Relaxed structures from a DFT study of a C dangling bond (backed by three C, a C on a Si site of the top layer) near the interface of SiO2 on the polar faces of 4H-SiC (model 4)

They can include metastable forms and reference structures, such as a clean host or a free molecule. Learned potentials proposed many of the starting structures, and made any amorphous part.

A reaction's end (C92H9O62Si118, charge +1), relaxed in r2SCAN:
281
Lattice="11.0972 0 0 -0.4268 11.089 0 -0.2095 -0.4619 25.8273" pbc="T T T"
C 8.885 4.119 0.642
C 10.212 9.213 0.555
C 1.645 0.391 0.709
C 9.739 1.121 0.718
C 6.714 1.914 0.688
C 0.762 3.327 0.709
C 7.176 9.961 0.681
C 4.18 10.663 0.739
C 3.77 2.572 0.828
C 5.923 4.713 0.81
C 2.948 5.532 0.778
C -0.043 6.277 0.761
C 8.047 7.029 0.788
C 5.071 7.734 0.824
C 2.182 8.558 0.762
Si 6.316 0.149 1.253
Si 0.352 1.606 1.342
Si 8.453 2.37 1.295
Si 10.594 4.567 1.339
Si 1.681 6.785 1.302
Si 9.77 7.518 1.307
Si 0.805 9.745 1.308
Si 8.92 10.457 1.255
Si 3.349 0.839 1.373
Si 2.48 3.815 1.353
Si 7.629 5.302 1.371
Si 4.646 6.004 1.36
Si 6.772 8.236 1.379
Si 5.446 3.054 1.515
Si 3.842 8.969 1.511
C 6.353 0.126 3.196
C 0.367 1.597 3.234
C 8.474 2.348 3.212
C 10.606 4.556 3.236
C 1.666 6.788 3.22
C 9.768 7.522 3.218
C 0.798 9.723 3.215
C 8.915 10.46 3.182
C 3.358 0.844 3.265
C 5.48 3.058 3.35
C 2.493 3.811 3.255
C 7.628 5.292 3.263
C 4.659 6.015 3.264
C 6.779 8.254 3.265
C 3.813 8.984 3.347
Si 9.753 1.102 3.837
Si -0.05 6.289 3.844
Si 10.187 9.237 3.846
Si 7.206 9.984 3.844
Si 1.645 0.36 3.863
Si 6.784 1.831 3.882
Si 3.763 2.571 3.907
Si 0.786 3.323 3.866
Si 8.907 4.06 3.87
Si 5.929 4.797 3.908
Si 2.936 5.54 3.861
Si 8.065 7.023 3.87
Si 5.089 7.741 3.911
Si 2.079 8.496 3.88
Si 4.232 10.724 3.891
C 9.756 1.101 5.743
C -0.053 6.282 5.743
C 10.187 9.241 5.745
C 7.205 9.983 5.749
C 1.65 0.363 5.756
C 6.785 1.835 5.775
C 3.78 2.575 5.785
C 0.79 3.319 5.756
C 8.91 4.054 5.763
C 5.93 4.797 5.786
C 2.934 5.541 5.753
C 8.06 7.018 5.763
C 5.079 7.752 5.788
C 2.076 8.5 5.766
C 4.227 10.721 5.777
Si 8.06 0.607 6.4
Si 5.075 1.349 6.409
Si 2.07 2.092 6.391
Si 10.186 2.822 6.392
Si 7.209 3.561 6.406
Si 4.215 4.306 6.388
Si 1.224 5.045 6.372
Si 9.338 5.781 6.382
Si 6.353 6.521 6.407
Si 3.363 7.264 6.389
Si 0.368 8.007 6.382
Si 8.481 8.748 6.381
Si 5.505 9.485 6.402
Si 2.512 10.226 6.389
Si 10.611 10.964 6.379
C -0.055 -0.118 8.281
C 8.059 0.608 8.306
C 5.078 1.344 8.309
C 2.076 2.1 8.284
C 10.188 2.82 8.305
C 7.211 3.562 8.31
C 4.22 4.3 8.274
C 1.227 5.044 8.265
C 9.334 5.779 8.281
C 6.342 6.521 8.296
C 3.363 7.263 8.282
C 0.368 8.007 8.283
C 8.478 8.746 8.282
C 5.504 9.485 8.309
C 2.514 10.228 8.287
Si 1.659 0.378 8.89
Si 9.758 1.094 8.935
Si 6.784 1.84 8.939
Si 3.792 2.58 8.892
Si 0.796 3.331 8.909
Si 8.919 4.059 8.929
Si 5.92 4.791 8.91
Si 2.939 5.527 8.878
Si -0.053 6.27 8.883
Si 8.047 7.014 8.892
Si 5.066 7.76 8.919
Si 2.086 8.497 8.893
Si 10.183 9.249 8.893
Si 7.212 9.977 8.935
Si 4.219 10.708 8.935
C 1.666 0.389 10.771
C 6.784 1.841 10.844
C 3.798 2.573 10.771
C 0.797 3.338 10.822
C 8.924 4.063 10.844
C 5.913 4.784 10.801
C 2.944 5.514 10.754
C -0.046 6.27 10.766
C 8.042 7.012 10.768
C 5.062 7.762 10.822
C 2.087 8.492 10.778
C 10.189 9.254 10.78
C 7.214 9.979 10.846
C 9.753 1.091 10.855
C 4.218 10.703 10.851
Si 9.764 7.511 11.334
Si 3.375 0.876 11.431
Si 0.372 1.6 11.406
Si 5.477 3.058 11.444
Si 2.536 3.789 11.399
Si 7.614 5.288 11.419
Si 4.631 6.026 11.401
Si 1.672 6.748 11.359
Si 6.781 8.25 11.435
Si 0.815 9.749 11.358
Si 6.358 0.117 11.484
Si 8.486 2.344 11.489
Si 10.626 4.585 11.477
Si 3.767 8.974 11.483
Si 8.917 10.443 11.515
C 1.708 6.694 13.21
C 9.76 7.506 13.156
C 0.854 9.797 13.206
C 0.361 1.608 13.293
C 2.648 3.667 13.319
C 7.577 5.273 13.308
C 4.609 6.027 13.283
C 6.789 8.242 13.332
C 6.356 0.119 13.388
C 3.409 1.027 13.359
C 8.469 2.357 13.42
C 5.32 3.01 13.367
C 10.658 4.605 13.517
C 3.746 8.974 13.469
C 8.928 10.415 13.564
C 3.79 2.569 13.79
Si 0.871 3.296 13.845
Si 8.107 7.013 13.833
Si 1.687 0.402 13.857
Si 5.823 4.771 13.907
Si 2.943 5.467 13.884
Si 5.1 7.708 13.941
Si 1.917 8.427 13.94
Si 10.356 9.101 13.95
Si 9.772 1.109 13.994
Si 6.733 1.856 14.017
Si 8.862 4.108 14.03
Si 0.013 6.487 13.95
Si 4.2 10.752 13.983
Si 7.138 9.935 14.077
H 3.782 2.585 14.884
C 0.394 8.019 15.166
O 8.439 6.972 15.446
O 1.512 0.406 15.526
O 5.652 4.889 15.54
O 2.777 5.36 15.529
O 10.064 1.252 15.643
O 6.923 1.924 15.646
O 5.375 7.494 15.559
O 4.243 10.684 15.627
O 0.944 2.98 15.654
O 8.621 4.339 15.658
O 6.754 9.857 15.703
H 1.65 3.435 16.148
Si 0.455 1.396 16.229
H 0.393 8.076 16.248
Si 8.468 5.738 16.502
Si 5.627 6.2 16.517
Si 5.438 10.209 16.63
Si 2.905 5.541 17.14
Si 6.702 1.849 17.244
O 7.055 6.006 17.309
O 9.805 5.732 17.399
O 1.443 6.128 17.535
O 4.315 6.275 17.483
O 6.249 0.353 17.589
O 5.472 2.841 17.57
O 0.599 1.437 17.797
O 4.844 9.192 17.765
O 3.157 4.105 17.86
O 7.998 2.049 18.208
Si -0.027 6.227 18.256
O -0.372 7.777 18.58
Si 4.431 3.423 18.653
O 10.473 10.387 19.151
Si 0.221 0.868 19.284
Si 4.568 9.625 19.322
O 3.924 -0.253 19.463
O 3.675 2.293 19.473
O 0.058 5.24 19.553
Si -0.033 8.957 19.637
O 5.355 4.313 19.661
O 10.101 1.802 19.801
Si 8.474 1.987 19.778
O 1.57 9.017 19.756
O 5.953 10 20.003
O 1.565 0.925 20.172
Si 3.189 0.968 20.216
O 2.245 6.479 20.224
O 4.016 8.373 20.195
O 7.897 3.397 20.374
Si 2.516 8.032 20.631
O 7.944 0.77 20.717
Si 6.412 3.901 20.846
Si 1.09 5.46 20.769
O 8.256 9.288 20.937
O 10.571 8.49 21.103
Si 7.059 10.35 21.086
O 1.823 4.161 21.403
O 5.787 2.598 21.564
O 8.561 6.754 21.717
O 3.645 1.088 21.77
Si 9.141 8.263 21.807
O 6.519 5.153 21.857
O 0.394 6.181 22.037
O 2.132 8.22 22.206
Si 4.576 2.169 22.526
O 6.547 10.081 22.602
Si 7.474 6.108 22.742
Si 2.453 4.378 22.907
O 3.801 3.524 22.953
Si 1.385 7.03 23.04
O 2.614 5.961 23.301
O 6.625 7.383 23.367
O 9.177 8.564 23.411
Si 6.241 8.95 23.733
O 5.215 1.543 23.881
O 8.222 5.172 23.876
O 4.634 9.038 23.942
O 7.658 2.547 24.043
O 2.966 -0.341 24.141
O 0.988 1.434 24.106
O 10.124 3.269 24.088
O 1.479 3.927 24.085
O -0.023 10.061 24.072
O 0.322 7.468 24.178
Si 10.368 8.684 24.519
Si 8.652 3.735 24.573
Si 1.468 0.006 24.679
Si 0.472 2.849 24.691
Si 6.279 2.275 24.863
Si 3.463 9.629 24.874
O 7.036 9.465 25.052
O 5.748 3.835 25.218
O 2.451 8.33 25.198
H 9.536 0.669 25.445
H 2.775 5.079 25.515
H -0.257 5.798 25.493
H 7.799 6.567 25.524
H 3.626 2.122 25.562
H 4.803 7.278 25.558

A reaction's end (C92H9O62Si118, charge +1), relaxed in r2SCAN:
281
Lattice="11.0972 0 0 -0.4268 11.089 0 -0.2095 -0.4619 25.8273" pbc="T T T"
C 8.889 4.118 0.645
C 10.216 9.212 0.551
C 1.649 0.391 0.708
C 9.742 1.12 0.718
C 6.718 1.916 0.69
C 0.766 3.326 0.711
C 7.18 9.962 0.683
C 4.184 10.662 0.74
C 3.773 2.572 0.829
C 5.924 4.714 0.811
C 2.95 5.531 0.777
C -0.04 6.277 0.758
C 8.049 7.029 0.789
C 5.074 7.734 0.824
C 2.186 8.557 0.759
Si 6.319 0.15 1.254
Si 0.355 1.605 1.342
Si 8.456 2.369 1.298
Si 10.597 4.567 1.339
Si 1.683 6.785 1.3
Si 9.772 7.518 1.305
Si 0.808 9.744 1.305
Si 8.923 10.457 1.255
Si 3.353 0.838 1.373
Si 2.483 3.814 1.354
Si 7.631 5.302 1.371
Si 4.648 6.004 1.361
Si 6.774 8.236 1.379
Si 5.449 3.054 1.516
Si 3.845 8.968 1.511
C 6.352 0.126 3.196
C 0.367 1.596 3.233
C 8.474 2.347 3.212
C 10.606 4.555 3.235
C 1.665 6.787 3.218
C 9.767 7.522 3.216
C 0.798 9.722 3.212
C 8.915 10.459 3.182
C 3.358 0.843 3.265
C 2.493 3.81 3.255
C 7.628 5.292 3.263
C 4.658 6.015 3.264
C 6.779 8.254 3.265
C 3.812 8.983 3.346
C 5.48 3.057 3.35
Si 9.753 1.101 3.836
Si -0.05 6.289 3.843
Si 10.187 9.236 3.845
Si 7.205 9.983 3.843
Si 1.645 0.359 3.861
Si 6.783 1.83 3.881
Si 3.762 2.571 3.906
Si 0.785 3.322 3.865
Si 8.906 4.06 3.87
Si 5.928 4.796 3.907
Si 2.934 5.54 3.861
Si 8.065 7.022 3.869
Si 5.088 7.74 3.91
Si 2.078 8.495 3.878
Si 4.232 10.723 3.89
C 9.753 1.1 5.741
C -0.057 6.281 5.742
C 10.184 9.239 5.743
C 7.202 9.981 5.747
C 1.647 0.361 5.754
C 6.781 1.834 5.774
C 3.776 2.574 5.784
C 0.786 3.318 5.754
C 8.906 4.054 5.762
C 5.927 4.797 5.785
C 2.931 5.54 5.752
C 8.057 7.017 5.763
C 5.076 7.751 5.787
C 2.072 8.498 5.765
C 4.224 10.72 5.776
Si 8.056 0.606 6.398
Si 5.072 1.347 6.406
Si 2.066 2.09 6.388
Si 10.181 2.82 6.39
Si 7.205 3.561 6.405
Si 4.211 4.305 6.386
Si 1.22 5.045 6.37
Si 9.335 5.781 6.382
Si 6.349 6.521 6.406
Si 3.358 7.263 6.388
Si 0.364 8.006 6.382
Si 8.478 8.747 6.38
Si 5.502 9.484 6.401
Si 2.509 10.224 6.387
Si 10.607 10.963 6.377
C -0.062 -0.12 8.278
C 8.051 0.607 8.302
C 5.072 1.342 8.305
C 2.069 2.098 8.279
C 10.179 2.818 8.3
C 7.204 3.561 8.309
C 4.213 4.3 8.272
C 1.219 5.043 8.263
C 9.328 5.779 8.281
C 6.336 6.52 8.296
C 3.356 7.262 8.282
C 0.362 8.007 8.284
C 8.472 8.745 8.281
C 5.499 9.483 8.309
C 2.509 10.224 8.285
Si 1.652 0.375 8.886
Si 9.749 1.092 8.931
Si 6.777 1.838 8.936
Si 3.785 2.576 8.886
Si 0.787 3.329 8.904
Si 8.912 4.057 8.928
Si 5.913 4.79 8.908
Si 2.931 5.527 8.874
Si -0.059 6.269 8.884
Si 8.041 7.014 8.892
Si 5.059 7.759 8.917
Si 2.078 8.495 8.894
Si 10.177 9.249 8.894
Si 7.207 9.977 8.934
Si 4.213 10.706 8.933
C 1.658 0.385 10.763
C 9.741 1.09 10.846
C 6.775 1.841 10.84
C 3.789 2.569 10.762
C 0.783 3.335 10.81
C 8.913 4.062 10.841
C 5.902 4.784 10.802
C 2.932 5.512 10.753
C -0.055 6.269 10.77
C 8.033 7.011 10.768
C 5.053 7.76 10.824
C 2.077 8.489 10.784
C 10.18 9.254 10.783
C 7.206 9.98 10.845
C 4.21 10.7 10.846
Si 9.754 7.512 11.335
Si 3.364 0.873 11.424
Si 0.36 1.597 11.398
Si 5.466 3.054 11.439
Si 2.519 3.777 11.383
Si 7.605 5.287 11.418
Si 4.619 6.024 11.392
Si 1.661 6.746 11.36
Si 6.774 8.253 11.432
Si 0.805 9.751 11.363
Si 6.348 0.118 11.482
Si 8.477 2.342 11.489
Si 10.614 4.581 11.482
Si 3.757 8.975 11.481
Si 8.91 10.447 11.518
C 1.696 6.685 13.232
C 9.747 7.509 13.159
C 0.845 9.797 13.213
C 3.4 1.025 13.345
C 0.346 1.597 13.262
C 2.626 3.653 13.291
C 7.561 5.275 13.308
C 4.593 6.027 13.292
C 6.779 8.248 13.327
C 6.345 0.121 13.387
C 8.458 2.356 13.419
C 5.307 3.008 13.361
C 10.639 4.601 13.502
C 3.733 8.976 13.465
C 8.919 10.42 13.573
C 3.775 2.562 13.775
Si 2.928 5.433 13.797
Si 8.092 7.016 13.831
Si 1.673 0.416 13.865
Si 0.837 3.267 13.892
Si 5.813 4.763 13.9
Si 5.09 7.723 13.929
Si 1.905 8.434 13.949
Si 9.777 1.119 14.013
Si 6.725 1.857 14.015
Si 8.851 4.107 14.027
Si -0.014 6.476 13.953
Si 10.344 9.107 13.953
Si 4.187 10.757 13.978
Si 7.132 9.944 14.079
H 3.754 2.575 14.869
C 0.377 8.014 15.17
O 8.415 6.976 15.448
O 1.512 0.467 15.518
O 5.606 4.894 15.53
O 5.374 7.51 15.543
O 10.092 1.306 15.639
O 6.902 1.938 15.646
O 0.99 3.06 15.576
O 2.7 5.084 15.608
O 4.231 10.684 15.621
H 2.131 4.247 15.657
O 8.593 4.346 15.655
O 6.747 9.876 15.706
Si 0.512 1.571 16.183
H 0.366 8.082 16.251
Si 8.435 5.739 16.499
Si 5.602 6.212 16.49
Si 5.429 10.23 16.627
Si 6.689 1.874 17.246
Si 2.864 5.515 17.285
O 7.013 6.009 17.3
O 9.757 5.737 17.416
O 4.246 6.32 17.402
O 1.4 6.13 17.529
O 6.209 0.384 17.588
O 5.476 2.899 17.57
O 0.622 1.516 17.767
O 4.859 9.194 17.757
O 3.168 4.157 18.069
O 7.979 2.064 18.219
Si -0.076 6.23 18.268
O -0.401 7.781 18.587
Si 4.485 3.425 18.725
O 10.516 10.408 19.108
Si 0.254 0.9 19.224
Si 4.573 9.607 19.317
O 3.912 -0.294 19.476
O 3.785 2.249 19.514
O 0.039 5.239 19.556
Si -0.026 8.976 19.62
O 5.419 4.317 19.71
O 1.579 8.987 19.725
O 10.116 1.796 19.778
Si 8.494 1.979 19.776
O 5.948 9.995 20.009
O 1.589 0.951 20.138
Si 3.208 0.945 20.224
O 2.248 6.454 20.201
O 4.026 8.333 20.163
O 7.939 3.38 20.414
Si 2.524 8.01 20.607
O 7.96 0.756 20.706
Si 1.083 5.451 20.764
Si 6.462 3.884 20.897
O 8.251 9.269 20.921
O -0.515 8.528 21.096
Si 7.066 10.343 21.081
O 1.808 4.152 21.404
O 5.811 2.585 21.6
O 8.591 6.755 21.725
O 3.655 1.061 21.784
Si 9.156 8.271 21.8
O 6.558 5.138 21.902
O 0.397 6.194 22.023
O 2.148 8.21 22.183
Si 4.579 2.152 22.535
O 6.562 10.08 22.601
Si 7.51 6.114 22.763
O 3.79 3.506 22.945
Si 2.449 4.371 22.904
Si 1.395 7.032 23.028
O 2.618 5.956 23.286
O 6.65 7.386 23.376
O 9.187 8.577 23.403
Si 6.256 8.953 23.735
O 5.211 1.537 23.898
O 8.262 5.184 23.898
O 4.648 9.035 23.945
O 7.657 2.558 24.044
O 2.975 -0.349 24.141
O 1.015 1.44 24.106
O 10.128 3.248 24.092
O 1.474 3.938 24.089
O -0.017 10.069 24.072
O 0.333 7.477 24.166
Si 10.376 8.69 24.514
Si 8.663 3.732 24.581
Si 1.48 0.008 24.68
Si 0.48 2.847 24.693
Si 6.281 2.278 24.866
Si 3.474 9.624 24.875
O 7.046 9.472 25.054
O 5.746 3.837 25.219
O 2.462 8.324 25.196
H 9.537 0.669 25.445
H 2.778 5.077 25.514
H -0.255 5.797 25.49
H 7.799 6.567 25.526
H 3.629 2.122 25.563
H 4.806 7.277 25.558

A reaction's end (C92H9O62Si118, charge +1), relaxed in r2SCAN:
281
Lattice="11.0972 0 0 -0.4268 11.089 0 -0.2095 -0.4619 25.8273" pbc="T T T"
C 8.885 4.121 0.644
C 10.215 9.213 0.556
C 1.646 0.392 0.71
C 9.738 1.122 0.719
C 6.713 1.916 0.688
C 0.761 3.328 0.713
C 7.176 9.963 0.681
C 4.18 10.665 0.741
C 3.769 2.574 0.83
C 5.922 4.715 0.811
C 2.946 5.533 0.78
C -0.043 6.278 0.761
C 8.046 7.031 0.79
C 5.071 7.735 0.825
C 2.182 8.56 0.763
Si 6.316 0.151 1.255
Si 0.351 1.607 1.344
Si 8.452 2.371 1.297
Si 10.594 4.569 1.341
Si 1.68 6.787 1.304
Si 9.77 7.519 1.309
Si 0.805 9.746 1.311
Si 8.92 10.458 1.255
Si 3.349 0.841 1.376
Si 2.479 3.816 1.356
Si 7.628 5.304 1.372
Si 4.645 6.006 1.362
Si 6.77 8.238 1.38
Si 5.445 3.056 1.516
Si 3.842 8.97 1.513
C 6.35 0.128 3.197
C 0.363 1.598 3.236
C 8.471 2.349 3.213
C 10.602 4.558 3.237
C 1.662 6.79 3.221
C 9.764 7.524 3.219
C 0.795 9.725 3.216
C 8.912 10.461 3.183
C 3.355 0.846 3.267
C 2.49 3.813 3.257
C 7.625 5.294 3.264
C 4.656 6.017 3.266
C 6.776 8.256 3.266
C 3.809 8.985 3.348
C 5.477 3.06 3.351
Si 9.75 1.104 3.838
Si -0.053 6.291 3.846
Si 10.184 9.239 3.848
Si 7.202 9.985 3.845
Si 1.642 0.362 3.865
Si 6.78 1.833 3.883
Si 3.759 2.573 3.909
Si 0.783 3.324 3.868
Si 8.904 4.062 3.872
Si 5.925 4.798 3.91
Si 2.932 5.542 3.863
Si 8.062 7.025 3.872
Si 5.085 7.742 3.913
Si 2.075 8.498 3.882
Si 4.229 10.726 3.893
C 9.75 1.103 5.743
C -0.059 6.284 5.745
C 10.181 9.242 5.745
C 7.199 9.984 5.749
C 1.644 0.365 5.757
C 6.779 1.837 5.776
C 3.774 2.577 5.786
C 0.784 3.321 5.757
C 8.904 4.056 5.764
C 5.924 4.799 5.788
C 2.928 5.543 5.755
C 8.054 7.02 5.764
C 5.073 7.754 5.79
C 2.07 8.502 5.767
C 4.222 10.723 5.778
Si 8.054 0.609 6.401
Si 5.069 1.351 6.41
Si 2.063 2.094 6.393
Si 10.179 2.824 6.394
Si 7.204 3.563 6.407
Si 4.208 4.308 6.39
Si 1.218 5.048 6.375
Si 9.332 5.784 6.384
Si 6.347 6.523 6.408
Si 3.356 7.266 6.391
Si 0.361 8.009 6.384
Si 8.475 8.75 6.382
Si 5.498 9.487 6.403
Si 2.506 10.228 6.39
Si 10.605 10.966 6.38
C -0.064 -0.116 8.28
C 8.05 0.61 8.305
C 5.069 1.347 8.31
C 2.067 2.103 8.284
C 10.179 2.822 8.305
C 7.203 3.564 8.311
C 4.212 4.303 8.276
C 1.218 5.047 8.267
C 9.326 5.782 8.283
C 6.333 6.523 8.299
C 3.354 7.265 8.284
C 0.359 8.01 8.285
C 8.47 8.748 8.283
C 5.495 9.487 8.31
C 2.506 10.229 8.287
Si 1.649 0.38 8.892
Si 9.75 1.096 8.936
Si 6.775 1.841 8.937
Si 3.781 2.582 8.894
Si 0.787 3.335 8.915
Si 8.912 4.061 8.931
Si 5.912 4.792 8.908
Si 2.929 5.529 8.882
Si -0.061 6.272 8.888
Si 8.04 7.017 8.893
Si 5.056 7.762 8.919
Si 2.076 8.5 8.895
Si 10.175 9.252 8.896
Si 7.204 9.98 8.934
Si 4.209 10.71 8.935
C 1.654 0.392 10.768
C 9.742 1.093 10.85
C 6.774 1.843 10.844
C 3.783 2.576 10.773
C 0.785 3.342 10.82
C 8.915 4.067 10.847
C 5.904 4.785 10.805
C 2.932 5.515 10.758
C -0.058 6.272 10.769
C 8.031 7.016 10.771
C 5.051 7.764 10.826
C 2.074 8.495 10.78
C 10.178 9.257 10.783
C 7.203 9.982 10.845
C 4.206 10.705 10.85
Si 9.756 7.515 11.338
Si 3.357 0.879 11.432
Si 0.361 1.608 11.414
Si 5.462 3.053 11.432
Si 2.515 3.789 11.417
Si 7.608 5.292 11.412
Si 4.617 6.027 11.393
Si 1.659 6.751 11.361
Si 6.771 8.257 11.434
Si 0.803 9.756 11.365
Si 6.345 0.117 11.478
Si 8.481 2.345 11.486
Si 10.62 4.585 11.496
Si 3.752 8.977 11.48
Si 8.908 10.449 11.518
C 1.694 6.697 13.211
C 9.746 7.511 13.162
C 0.843 9.802 13.212
C 0.346 1.614 13.275
C 2.628 3.671 13.326
C 7.563 5.279 13.317
C 4.599 6.025 13.289
C 6.775 8.251 13.335
C 6.34 0.12 13.386
C 3.393 1.031 13.353
C 8.462 2.36 13.414
C 5.308 3.006 13.372
C 10.642 4.609 13.518
C 3.732 8.975 13.468
C 8.913 10.418 13.561
C 3.763 2.572 13.791
Si 5.817 4.763 13.817
Si 8.097 7.028 13.834
Si 1.66 0.421 13.875
Si 2.919 5.462 13.886
Si 5.085 7.716 13.916
Si 1.896 8.429 13.944
Si 9.778 1.111 14.009
Si 6.739 1.848 13.99
Si 0.854 3.285 13.97
Si 8.863 4.107 14.031
Si -0.002 6.48 13.952
Si 10.346 9.11 13.955
Si 4.176 10.76 13.975
Si 7.13 9.948 14.079
H 3.74 2.577 14.885
C 0.376 8.016 15.17
O 1.488 0.45 15.524
O 2.845 5.442 15.529
O 8.404 6.986 15.457
O 5.378 7.464 15.537
O 10.044 1.232 15.643
O 6.926 1.937 15.629
O 0.889 3.029 15.616
O 5.586 4.851 15.587
O 4.214 10.687 15.62
O 8.554 4.349 15.66
O 6.732 9.891 15.712
Si 0.464 1.547 16.18
H 5.647 4.02 16.155
H 0.376 8.076 16.252
Si 8.452 5.749 16.5
Si 5.58 6.291 16.597
Si 5.411 10.247 16.626
Si 2.858 5.506 17.138
Si 6.732 1.865 17.226
O 7.014 5.998 17.308
O 5.56 3.013 17.441
O 9.759 5.731 17.424
O 1.407 6.095 17.534
O 4.267 6.296 17.521
O 6.147 0.423 17.585
O 0.564 1.474 17.764
O 4.878 9.189 17.751
O 3.202 4.116 17.903
O 7.994 2.036 18.22
Si -0.052 6.207 18.267
Si 4.49 3.443 18.632
O -0.385 7.759 18.596
O -0.569 10.387 19.149
Si 0.255 0.882 19.23
Si 4.591 9.575 19.323
O 3.873 2.185 19.36
O 3.934 -0.33 19.495
O 0.037 5.222 19.565
Si -0.009 8.95 19.632
O 5.422 4.298 19.652
O 1.597 8.967 19.729
O 10.119 1.771 19.811
Si 8.503 1.969 19.789
O 5.984 9.954 19.985
O 1.624 0.977 20.092
Si 3.241 0.955 20.171
O 2.253 6.434 20.216
O 4.045 8.302 20.165
O 7.94 3.386 20.383
Si 2.538 7.987 20.611
O 7.932 0.759 20.71
Si 1.084 5.435 20.769
Si 6.462 3.894 20.859
O 8.285 9.293 20.939
O -0.497 8.501 21.11
Si 7.072 10.334 21.082
O 1.817 4.137 21.409
O 5.819 2.606 21.579
O 3.662 1.123 21.731
O 8.584 6.762 21.72
Si 9.169 8.269 21.81
O 6.552 5.158 21.851
O 0.399 6.172 22.034
O 2.156 8.197 22.185
Si 4.591 2.179 22.52
O 6.547 10.068 22.592
Si 7.497 6.116 22.746
O 3.816 3.534 22.943
Si 2.457 4.37 22.908
Si 1.394 7.024 23.03
O 2.618 5.952 23.299
O 6.635 7.382 23.367
O 9.187 8.566 23.414
Si 6.244 8.948 23.734
O 5.216 1.546 23.878
O 8.236 5.177 23.881
O 4.637 9.036 23.945
O 7.66 2.553 24.046
O 2.972 -0.337 24.139
O 0.987 1.431 24.108
O 10.13 3.272 24.09
O 1.494 3.916 24.093
O -0.013 10.058 24.073
O 0.333 7.469 24.169
Si 10.379 8.682 24.521
Si 8.657 3.737 24.578
Si 1.474 0.007 24.681
Si 0.475 2.847 24.695
Si 6.28 2.279 24.864
Si 3.466 9.631 24.876
O 7.037 9.468 25.051
O 5.746 3.838 25.218
O 2.452 8.334 25.199
H 9.536 0.671 25.446
H 2.774 5.081 25.517
H -0.257 5.799 25.494
H 7.797 6.569 25.526
H 3.624 2.123 25.563
H 4.801 7.279 25.56
